Relaxed point defects in BaCa3Te4 (R-3m)

Each is one defect in a periodic cell, named by the atoms that it adds and removes. Nearby atoms may have rearranged, and its site needn't be the most stable one. Unless it was free, the lattice is the bulk crystal's, which may come from another functional.

One Te vacancy (Ba7Ca21Te27, charge +2), relaxed in r2SCAN+rVV10:
55
Lattice="-11.4978 3.983 0 -2.2996 11.9489 0 -2.2996 -1.3277 -15.0917" pbc="T T T"
Te -6.992 1.365 -12.966
Te -4.591 5.211 -12.961
Te -9.118 5.368 -12.966
Te -11.501 9.287 -12.893
Te -13.799 5.253 -12.826
Te -6.847 9.324 -12.825
Te -13.852 13.31 -12.826
Ca -4.802 0.116 -11.275
Ca -11.299 4.101 -11.273
Ca -4.599 7.734 -11.272
Ca -6.904 3.981 -11.139
Ca -13.783 7.951 -11.141
Ca -9.195 7.986 -11.14
Ca -11.522 11.94 -11.144
Te -9.244 2.65 -9.342
Te -4.578 2.618 -9.344
Te -11.518 6.606 -9.333
Te -6.882 6.673 -9.34
Te -9.157 10.626 -9.334
Te -13.821 10.657 -9.331
Ca -6.881 1.336 -7.539
Ca -9.201 5.293 -7.541
Ca -4.616 5.322 -7.543
Ca -11.499 9.297 -7.545
Ca -2.303 1.567 -7.402
Ca -7.103 9.179 -7.404
Ca -13.597 13.161 -7.402
Te -11.548 3.956 -5.846
Te -6.896 3.986 -5.771
Te -4.602 8.017 -5.838
Te -6.85 11.922 -5.837
Te -2.31 4.081 -5.701
Te -9.276 7.916 -5.705
Te -11.413 11.914 -5.705
Ca -9.178 2.678 -3.959
Ca -4.616 2.656 -3.952
Ca -6.895 6.626 -3.954
Ca -4.596 10.611 -3.976
Ca -11.543 6.622 -3.92
Ca -2.295 6.686 -3.914
Ca -9.162 10.603 -3.913
Te -2.326 1.288 -2.205
Te -9.227 5.322 -2.209
Te -4.6 5.325 -2.198
Te -11.502 9.301 -2.172
Te -6.88 9.275 -2.19
Te -2.268 9.332 -2.203
Te -9.178 13.273 -2.191
Ba -2.298 3.931 -0.053
Ba -6.948 4.008 -0.054
Ba -0.005 0.01 -0.006
Ba -9.214 7.968 -0.009
Ba -4.548 7.998 -0.044
Ba -6.898 11.916 -0.001
Ba -11.481 11.966 -0.006

One Ba vacancy (Ba6Ca21Te28, charge -2), relaxed in r2SCAN+rVV10:
55
Lattice="-11.4978 3.983 0 -2.2996 11.9489 0 -2.2996 -1.3277 -15.0917" pbc="T T T"
Te -11.493 9.291 -12.959
Te -6.912 1.339 -12.92
Te -13.794 5.294 -12.868
Te -9.178 5.322 -12.919
Te -4.598 5.287 -12.918
Te -6.884 9.3 -12.871
Te -13.809 13.286 -12.869
Ca -11.518 3.971 -11.18
Ca -6.898 3.981 -11.153
Ca -13.781 7.94 -11.173
Ca -9.18 7.991 -11.171
Ca -4.596 7.991 -11.181
Ca -6.872 11.936 -11.182
Ca -11.524 11.952 -11.175
Te -9.191 2.663 -9.333
Te -4.602 2.655 -9.333
Te -11.479 6.642 -9.331
Te -6.892 6.625 -9.332
Te -13.799 10.609 -9.334
Te -9.206 10.637 -9.34
Te -4.596 10.622 -9.316
Ca -11.493 9.3 -7.55
Ca -6.904 9.291 -7.552
Ca -6.895 1.328 -7.547
Ca -2.297 1.334 -7.546
Ca -9.186 5.314 -7.542
Ca -4.596 5.307 -7.544
Ca -13.792 13.273 -7.547
Te -11.49 3.986 -5.778
Te -6.884 3.969 -5.754
Te -2.29 4 -5.76
Te -9.199 7.979 -5.761
Te -4.611 7.964 -5.763
Te -6.899 11.943 -5.761
Te -11.487 11.952 -5.76
Ca -9.217 2.669 -3.91
Ca -4.562 2.656 -3.919
Ca -11.495 6.616 -3.912
Ca -6.909 6.616 -3.922
Ca -2.308 6.669 -3.921
Ca -9.192 10.624 -3.942
Ca -4.57 10.636 -3.915
Te -2.28 1.318 -2.221
Te -9.206 5.307 -2.224
Te -11.492 9.32 -2.175
Te -6.911 9.287 -2.174
Te -2.296 9.312 -2.224
Te -9.171 13.265 -2.175
Te -4.593 5.317 -2.135
Ba -2.239 3.882 -0.003
Ba -7.011 3.989 -0.004
Ba -9.26 7.867 -0.001
Ba -4.529 8.066 -0.002
Ba -6.777 11.947 0.002
Ba -11.55 12.054 0.001

One Ca vacancy (Ba7Ca20Te28, charge -2), relaxed in r2SCAN+rVV10:
55
Lattice="-11.4978 3.983 0 -2.2996 11.9489 0 -2.2996 -1.3277 -15.0917" pbc="T T T"
Ba -9.201 2.652 -15.089
Te -6.89 1.324 -12.926
Te -13.81 5.316 -12.918
Te -9.202 5.318 -12.924
Te -4.595 5.318 -12.92
Te -11.497 9.278 -12.917
Te -6.902 9.294 -12.918
Te -13.805 13.268 -12.919
Ca -11.497 3.98 -11.117
Ca -6.904 3.982 -11.117
Ca -13.8 7.966 -11.13
Ca -9.158 7.992 -11.054
Ca -4.643 7.989 -11.057
Ca -6.898 11.902 -11.057
Ca -11.495 11.952 -11.118
Te -6.898 6.576 -9.367
Te -9.249 10.658 -9.368
Te -4.546 10.651 -9.366
Te -9.2 2.656 -9.325
Te -4.586 2.659 -9.346
Te -11.507 6.648 -9.345
Te -13.802 10.609 -9.343
Ca -9.171 5.363 -7.553
Ca -9.166 13.232 -7.555
Ca -13.854 13.275 -7.553
Ca -2.325 1.277 -7.546
Ca -4.633 5.359 -7.543
Ca -11.439 9.299 -7.546
Te -11.489 3.975 -5.753
Te -6.91 3.983 -5.75
Te -2.299 3.987 -5.776
Te -11.493 11.966 -5.753
Te -9.251 7.939 -5.731
Te -4.545 7.937 -5.729
Te -6.898 12.018 -5.729
Ca -9.196 2.657 -3.967
Ca -4.594 2.661 -3.98
Ca -11.499 6.646 -3.983
Ca -2.301 6.637 -3.98
Ca -6.902 6.69 -4.043
Ca -9.155 10.602 -4.042
Ca -4.642 10.602 -4.042
Te -2.296 1.324 -2.172
Te -9.187 5.308 -2.18
Te -4.615 5.319 -2.176
Te -11.49 9.304 -2.176
Te -6.896 9.296 -2.178
Te -2.302 9.31 -2.181
Te -9.2 13.272 -2.176
Ba -11.498 3.989 -0.002
Ba -2.301 3.991 -0.011
Ba -9.199 7.961 -0.005
Ba -4.592 7.973 -0.003
Ba -6.905 11.942 -0.002
Ba -11.497 11.95 -0.003

One interstitial Te atom (Ba7Ca21Te29, charge -2), loosely relaxed in r2SCAN+rVV10:
57
Lattice="-11.4978 3.983 0 -2.2996 11.9489 0 -2.2996 -1.3277 -15.0917" pbc="T T T"
Ba -4.607 2.654 -15.057
Te -9.18 7.925 -13.957
Te -6.856 1.305 -12.852
Te -4.629 5.277 -12.852
Te -13.801 5.367 -12.867
Te -13.805 13.27 -12.932
Te -9.216 4.822 -12.767
Te -11.878 9.545 -12.787
Te -6.499 9.526 -12.761
Ca -4.552 0.04 -11.089
Ca -11.549 3.912 -11.113
Ca -6.891 3.92 -11.092
Ca -13.837 7.995 -11.101
Ca -9.196 7.967 -11.081
Ca -4.527 7.966 -11.109
Ca -11.53 12.02 -11.11
Te -4.591 2.659 -9.273
Te -11.513 6.625 -9.33
Te -6.886 6.628 -9.324
Te -13.8 10.64 -9.255
Te -9.197 10.636 -9.317
Te -9.211 2.636 -9.246
Te -4.579 10.618 -9.234
Ca -9.201 5.313 -7.571
Ca -11.498 9.287 -7.569
Ca -6.905 9.287 -7.555
Ca -2.282 1.333 -7.54
Ca -4.595 5.325 -7.546
Ca -13.795 13.278 -7.512
Ca -9.206 13.267 -7.544
Te -11.489 4.003 -5.762
Te -6.891 3.984 -5.785
Te -2.298 3.987 -5.765
Te -9.218 7.949 -5.807
Te -4.593 7.963 -5.779
Te -11.499 11.934 -5.765
Te -6.901 11.972 -5.797
Ca -4.605 2.638 -3.988
Ca -9.19 2.658 -4.012
Ca -11.485 6.649 -3.981
Ca -6.892 6.648 -3.998
Ca -2.315 6.651 -3.987
Ca -9.195 10.603 -4.001
Ca -4.621 10.636 -3.996
Te -6.903 9.295 -2.458
Te -9.161 5.28 -2.257
Te -2.287 9.353 -2.269
Te -9.243 13.257 -2.265
Te -2.263 1.367 -2.228
Te -4.596 5.262 -2.244
Te -11.549 9.321 -2.236
Ba -9.329 7.892 -0.075
Ba -4.441 7.885 -0.068
Ba -6.881 3.917 -0.019
Ba -11.462 4.033 -0.009
Ba -11.562 11.962 -0.025
Ba -6.911 12.085 -0.048

One interstitial Ba atom (Ba8Ca21Te28, charge +2), loosely relaxed in r2SCAN+rVV10:
57
Lattice="-11.4978 3.983 0 -2.2996 11.9489 0 -2.2996 -1.3277 -15.0917" pbc="T T T"
Te -13.787 5.636 -12.998
Te -7.151 9.129 -12.991
Te -13.542 13.108 -13.003
Te -6.945 1.363 -12.939
Te -4.615 5.249 -12.944
Te -9.153 5.334 -12.942
Te -11.492 9.296 -12.899
Ba -4.591 10.644 -12.205
Ca -6.901 3.985 -11.133
Ca -9.29 7.946 -11.077
Ca -13.768 8.063 -11.079
Ca -11.444 11.885 -11.079
Ca -4.959 0.235 -10.951
Ca -4.626 7.545 -10.969
Ca -11.114 4.191 -10.943
Te -9.131 2.619 -9.283
Te -4.601 2.735 -9.279
Te -6.97 6.6 -9.282
Te -13.768 10.622 -9.256
Te -9.224 10.594 -9.257
Te -11.518 6.679 -9.246
Te -4.6 10.615 -9.114
Ca -6.886 1.341 -7.462
Ca -2.321 1.372 -7.473
Ca -9.207 5.303 -7.457
Ca -4.62 5.324 -7.474
Ca -11.5 9.3 -7.454
Ca -6.943 9.255 -7.475
Ca -13.729 13.267 -7.473
Te -2.322 3.981 -5.75
Te -4.577 7.97 -5.774
Te -6.91 11.946 -5.755
Te -11.505 3.982 -5.744
Te -6.908 4.004 -5.745
Te -9.202 7.969 -5.729
Te -11.477 11.945 -5.727
Ca -9.171 2.656 -3.999
Ca -4.657 2.657 -3.995
Ca -2.286 6.593 -3.998
Ca -11.511 6.656 -4.004
Ca -6.855 6.682 -3.995
Ca -4.623 10.604 -4.02
Ca -9.186 10.625 -3.946
Te -2.37 1.34 -2.275
Te -4.597 5.307 -2.253
Te -9.15 5.368 -2.272
Te -2.281 9.228 -2.283
Te -11.489 9.254 -2.224
Te -6.864 9.32 -2.212
Te -9.23 13.289 -2.205
Ba -11.488 3.98 -0.484
Ba -6.882 4.028 -0.101
Ba -2.343 3.979 -0.108
Ba -4.569 7.916 -0.109
Ba -9.13 8.019 -0.072
Ba -11.492 11.852 -0.071
Ba -6.972 11.98 -0.06

One interstitial Ca atom (Ba7Ca22Te28, charge +2), loosely relaxed in r2SCAN+rVV10:
57
Lattice="-11.4978 3.983 0 -2.2996 11.9489 0 -2.2996 -1.3277 -15.0917" pbc="T T T"
Te -6.974 1.36 -12.941
Te -4.591 5.226 -12.937
Te -13.79 5.404 -12.934
Te -9.141 5.364 -12.943
Te -6.979 9.247 -12.933
Te -11.501 9.294 -12.904
Te -13.719 13.223 -12.935
Ca -4.597 10.622 -12.159
Ca -6.902 3.984 -11.13
Ca -13.77 8.002 -11.091
Ca -9.246 7.971 -11.092
Ca -11.48 11.908 -11.093
Ca -4.933 0.205 -10.989
Ca -11.152 4.173 -10.984
Ca -4.608 7.573 -10.99
Te -9.141 2.623 -9.294
Te -4.601 2.718 -9.294
Te -6.957 6.606 -9.294
Te -11.5 6.681 -9.271
Te -13.761 10.601 -9.276
Te -9.235 10.602 -9.28
Te -4.598 10.617 -9.281
Ca -6.888 1.336 -7.479
Ca -2.313 1.36 -7.503
Ca -9.205 5.306 -7.475
Ca -4.615 5.319 -7.489
Ca -11.497 9.297 -7.466
Ca -6.932 9.269 -7.506
Ca -13.745 13.267 -7.502
Te -11.512 3.981 -5.76
Te -2.319 3.978 -5.755
Te -4.582 7.979 -5.786
Te -6.901 11.941 -5.766
Te -6.906 4.001 -5.749
Te -9.194 7.974 -5.736
Te -11.483 11.948 -5.736
Ca -9.179 2.656 -3.997
Ca -4.647 2.663 -3.991
Ca -2.29 6.601 -3.991
Ca -11.509 6.66 -4.001
Ca -6.857 6.677 -3.989
Ca -4.619 10.605 -4.011
Ca -9.19 10.625 -3.944
Te -2.36 1.339 -2.268
Te -9.159 5.363 -2.265
Te -2.283 9.24 -2.267
Te -4.595 5.313 -2.221
Te -11.498 9.27 -2.196
Te -6.869 9.312 -2.191
Te -9.22 13.292 -2.189
Ba -11.492 3.982 -0.409
Ba -6.91 4.032 -0.075
Ba -2.332 3.96 -0.075
Ba -4.554 7.947 -0.072
Ba -9.165 7.993 -0.051
Ba -11.502 11.903 -0.047
Ba -6.939 11.968 -0.043
